Relaxed structures from a DFT study of these cases:
- the B step (close-packed, with a triangular microfacet) on the (111) surface of CoSi2; fluorite structure, unreconstructed, terrace ending in a whole Si-Co-Si layer, one layer high, from the vicinal (331) surface with terraces 7.6 Å wide
- the (331) surface of CoSi2; fluorite structure, unreconstructed, terrace ending in a whole Si-Co-Si layer, vicinal to (111)

They can include metastable forms, forms that only their symmetry keeps from distorting, and reference structures, such as a clean host or a free molecule. Many lattices were held, and may come from another functional.

A slab (14 Co and 28 Si atoms), relaxed in PBEsol:
42
Lattice="3.7571 0 0 1.8786 8.1885 0 0 0 28.5" pbc="T T F"
Si 2.818 6.236 6.16
Co 4.696 4.914 6.322
Si 2.818 3.662 6.7
Si 2.818 1.055 7.28
Co 2.818 8.005 7.527
Si 4.696 6.67 7.819
Si 0.939 4.093 8.45
Co 2.818 2.808 8.8
Si 0.939 1.51 9.081
Si 2.818 7.122 9.648
Co 4.696 5.82 9.962
Si 2.818 4.539 10.3
Si 2.818 1.921 10.914
Co 0.939 0.628 11.206
Si 4.696 7.528 11.506
Si 4.696 4.96 12.11
Co 2.818 3.655 12.421
Si 0.939 2.364 12.721
Si 2.818 7.97 13.34
Co 4.696 6.675 13.646
Si 2.818 5.383 13.938
Si 2.818 2.805 14.562
Co 0.939 1.513 14.854
Si 2.818 0.218 15.16
Si 4.696 5.824 15.779
Co 2.818 4.533 16.079
Si 0.939 3.229 16.39
Si 0.939 0.661 16.994
Co 4.696 7.56 17.294
Si 2.818 6.267 17.586
Si 2.818 3.649 18.2
Co 0.939 2.368 18.538
Si 2.818 1.067 18.852
Si 4.696 6.679 19.419
Co 2.818 5.38 19.7
Si 0.939 4.095 20.05
Si 0.939 1.518 20.681
Co 2.818 0.184 20.973
Si 2.818 7.134 21.22
Si 2.818 4.527 21.8
Co 0.939 3.274 22.178
Si 2.818 1.953 22.34

A slab (10 Co and 20 Si atoms), relaxed in PBEsol:
30
Lattice="3.7571 0 0 1.8786 8.1885 0 0 0 23.6" pbc="T T F"
Si 0.939 4.087 6.15
Co 2.818 2.767 6.307
Si 0.939 1.509 6.692
Si 2.818 7.079 7.283
Co 4.696 5.847 7.538
Si 2.818 4.515 7.808
Si 2.818 1.933 8.433
Co 0.939 0.649 8.787
Si 4.696 7.548 9.079
Si 4.696 4.964 9.655
Co 2.818 3.664 9.946
Si 0.939 2.392 10.273
Si 2.818 7.954 10.907
Co 4.696 6.663 11.209
Si 2.818 5.374 11.494
Si 2.818 2.814 12.106
Co 0.939 1.525 12.391
Si 2.818 0.234 12.693
Si 4.696 5.796 13.327
Co 2.818 4.525 13.654
Si 0.939 3.225 13.945
Si 0.939 0.641 14.521
Co 4.696 7.54 14.813
Si 2.818 6.255 15.167
Si 2.818 3.673 15.792
Co 0.939 2.342 16.062
Si 2.818 1.11 16.317
Si 4.696 6.68 16.908
Co 2.818 5.422 17.293
Si 4.696 4.102 17.45

A slab (13 Co and 28 Si atoms), relaxed in PBEsol:
41
Lattice="3.7571 0 0 1.8786 8.1885 0 0 0 28.5" pbc="T T F"
Si 1.879 2.158 5.997
Si 3.757 7.868 6.666
Co 1.879 6.549 6.921
Si 3.757 5.242 7.265
Si 3.757 2.667 7.682
Co 1.879 1.403 8.179
Si 3.757 0.06 8.463
Si 1.879 5.64 9.015
Co 3.757 4.313 9.336
Si 1.879 3.042 9.747
Si 1.879 0.455 10.273
Co 1.879 7.325 10.574
Si 3.757 6.036 10.882
Si 3.757 3.446 11.486
Co 1.879 2.149 11.847
Si 3.757 0.856 12.114
Si 1.879 6.47 12.718
Co 3.757 5.162 13.013
Si 1.879 3.88 13.343
Si 1.879 1.295 13.97
Co 0 0 14.25
Si 3.757 6.894 14.53
Si 3.757 4.309 15.157
Co 1.879 3.026 15.487
Si 3.757 1.719 15.782
Si 1.879 7.333 16.386
Co 3.757 6.04 16.653
Si 1.879 4.743 17.014
Si 1.879 2.152 17.618
Co 3.757 0.864 17.926
Si 3.757 7.734 18.227
Si 3.757 5.146 18.753
Co 1.879 3.876 19.164
Si 3.757 2.549 19.485
Si 1.879 8.129 20.037
Co 3.757 6.785 20.321
Si 1.879 5.521 20.818
Si 1.879 2.946 21.235
Co 3.757 1.64 21.579
Si 1.879 0.32 21.834
Si 3.757 6.031 22.503

A slab (9 Co and 20 Si atoms), relaxed in PBEsol:
29
Lattice="3.7571 0 0 1.8786 8.1885 0 0 0 23.6" pbc="T T F"
Si 1.879 8.136 6.024
Si 1.879 5.679 6.658
Co 3.757 4.359 6.923
Si 1.879 3.063 7.26
Si 1.879 0.474 7.695
Co 1.879 7.382 8.21
Si 3.757 6.053 8.462
Si 3.757 3.467 9.021
Co 1.879 2.144 9.326
Si 3.757 0.889 9.71
Si 1.879 6.45 10.289
Co 3.757 5.151 10.59
Si 1.879 3.868 10.864
Si 1.879 1.293 11.485
Co 0 0 11.8
Si 3.757 6.896 12.115
Si 3.757 4.321 12.736
Co 1.879 3.037 13.01
Si 3.757 1.739 13.311
Si 1.879 7.299 13.89
Co 3.757 6.045 14.274
Si 1.879 4.721 14.579
Si 1.879 2.135 15.138
Co 3.757 0.807 15.39
Si 3.757 7.714 15.905
Si 3.757 5.125 16.34
Co 1.879 3.83 16.677
Si 3.757 2.509 16.942
Si 3.757 0.053 17.576

A slab (14 Co and 26 Si atoms), relaxed in PBEsol:
40
Lattice="3.7571 0 0 1.8786 8.1885 0 0 0 27.8" pbc="T T F"
Co 4.696 5.114 6.076
Si 2.818 3.989 6.39
Si 2.818 1.06 6.945
Co 2.818 7.937 7.141
Si 4.696 6.693 7.605
Si 4.696 4.122 8.121
Co 2.818 2.823 8.344
Si 0.939 1.488 8.672
Si 2.818 7.106 9.308
Co 4.696 5.808 9.674
Si 2.818 4.512 9.965
Si 2.818 1.951 10.513
Co 0.939 0.647 10.816
Si 4.696 7.554 11.169
Si 4.696 4.939 11.792
Co 2.818 3.638 12.08
Si 0.939 2.351 12.363
Si 2.818 7.978 12.976
Co 4.696 6.684 13.293
Si 2.818 5.386 13.584
Si 2.818 2.802 14.216
Co 0.939 1.504 14.507
Si 2.818 0.21 14.824
Si 4.696 5.837 15.437
Co 2.818 4.551 15.72
Si 0.939 3.249 16.008
Si 0.939 0.635 16.631
Co 4.696 7.541 16.984
Si 2.818 6.237 17.287
Si 2.818 3.676 17.835
Co 0.939 2.38 18.126
Si 2.818 1.083 18.492
Si 4.696 6.7 19.128
Co 2.818 5.365 19.456
Si 0.939 4.066 19.679
Si 0.939 1.496 20.195
Co 2.818 0.251 20.659
Si 2.818 7.129 20.855
Si 2.818 4.2 21.41
Co 0.939 3.075 21.724

A slab (11 Co and 20 Si atoms), relaxed in PBEsol:
31
Lattice="3.7571 0 0 1.8786 8.1885 0 0 0 24.2" pbc="T T F"
Co 1.879 1.393 6.121
Si 3.757 0.258 6.422
Si 1.879 5.545 6.965
Co 3.757 4.234 7.17
Si 1.879 2.993 7.629
Si 1.879 0.425 8.167
Co 1.879 7.299 8.383
Si 3.757 5.979 8.687
Si 3.757 3.424 9.344
Co 1.879 2.13 9.71
Si 3.757 0.832 9.973
Si 1.879 6.464 10.56
Co 3.757 5.166 10.84
Si 1.879 3.88 11.201
Si 1.879 1.29 11.839
Co 0 0 12.1
Si 3.757 6.898 12.361
Si 3.757 4.309 12.999
Co 1.879 3.022 13.36
Si 3.757 1.724 13.64
Si 1.879 7.356 14.227
Co 3.757 6.058 14.49
Si 1.879 4.765 14.856
Si 1.879 2.21 15.513
Co 3.757 0.89 15.817
Si 3.757 7.763 16.033
Si 3.757 5.196 16.571
Co 1.879 3.954 17.03
Si 3.757 2.643 17.235
Si 1.879 7.93 17.778
Co 3.757 6.796 18.079
